Relaxed structures: R-3m RbYS2(0001) on Fm-3m GeTe(111)

2 cells of RbYS2(0001) on 2 of GeTe(111), with [11-20] along [10-1]; the film is strained by +3.9% and +3.9% in the plane and −2.6% along its normal. The learned potential PET-MAD placed the film on the substrate, for up to three pairs of terminations. DFT then relaxed up to 6 Å on each side of the interface, with the rest of the substrate held and the rest of the film rigid, and the same atoms of each slab alone.

The interface (14 Ge, 6 Rb, 12 S, 14 Te and 6 Y atoms), relaxed in r2SCAN+rVV10:
52
Lattice="4.2036 0 0 0 7.2808 0 0 0 60.48" pbc="T T F"
Ge 2.116 6.057 7.045
Te 2.106 1.146 8.435
Te 0.015 4.823 8.417
Ge 0.008 0.042 9.97
Ge 2.106 3.708 10.488
Te 0.004 2.41 11.953
Te 2.103 6.015 12.038
Ge 2.102 1.214 13.72
Ge 0 4.854 13.72
Te 0 0 15.436
Te 2.102 3.64 15.436
Ge 0 2.427 17.152
Ge 2.102 6.067 17.152
Te 2.102 1.214 18.868
Te 0 4.854 18.868
Ge 0 0 20.584
Ge 2.102 3.64 20.584
Te 0 2.427 22.3
Te 2.102 6.067 22.3
Ge 2.102 1.214 24.016
Ge 0 4.854 24.016
Te 2.101 3.677 25.711
Te 4.203 0.009 25.773
Ge 2.102 6.035 27.293
Ge 4.201 2.431 27.618
Te 2.1 1.305 29.163
Te 4.201 4.783 29.291
Ge 2.099 3.592 30.824
Rb 4.2 0.03 31.727
S 4.199 2.508 33.667
S 2.098 6.092 33.739
Y 2.097 1.289 35.114
Y 4.199 4.878 35.099
S 4.199 0.063 36.515
S 2.097 3.68 36.538
Rb 4.199 2.475 38.818
Rb 2.097 6.116 38.818
S 2.097 1.26 41.111
S 4.199 4.901 41.111
Y 4.199 0.049 42.527
Y 2.098 3.689 42.527
S 4.2 2.475 43.943
S 2.098 6.115 43.943
Rb 2.097 1.262 46.235
Rb 4.199 4.902 46.235
S 4.197 0.07 48.511
S 2.096 3.666 48.514
Y 2.093 6.087 49.902
Y 4.195 2.498 49.965
S 4.199 4.92 51.316
S 2.096 1.24 51.36
Rb 4.198 0.009 53.351

The strained slab of R-3m RbYS2(0001) alone (6 Rb, 12 S and 6 Y atoms), relaxed in r2SCAN+rVV10:
24
Lattice="4.2036 0 0 0 7.2808 0 0 0 35.84" pbc="T T F"
Rb 4.199 0.054 7.129
S 4.199 2.432 9.114
S 2.097 6.107 9.069
Y 2.097 1.261 10.535
Y 4.199 4.841 10.473
S 2.097 3.683 11.915
S 4.199 7.28 11.921
Rb 4.199 2.449 14.212
Rb 2.097 6.09 14.212
S 2.097 1.234 16.505
S 4.199 4.875 16.505
Y 4.199 0.023 17.921
Y 2.098 3.663 17.921
S 4.2 2.449 19.336
S 2.098 6.089 19.336
Rb 2.097 1.236 21.628
Rb 4.199 4.876 21.628
S 4.197 0.044 23.905
S 2.096 3.64 23.908
Y 2.093 6.061 25.296
Y 4.195 2.472 25.358
S 4.199 4.894 26.71
S 2.096 1.213 26.754
Rb 4.198 7.264 28.744
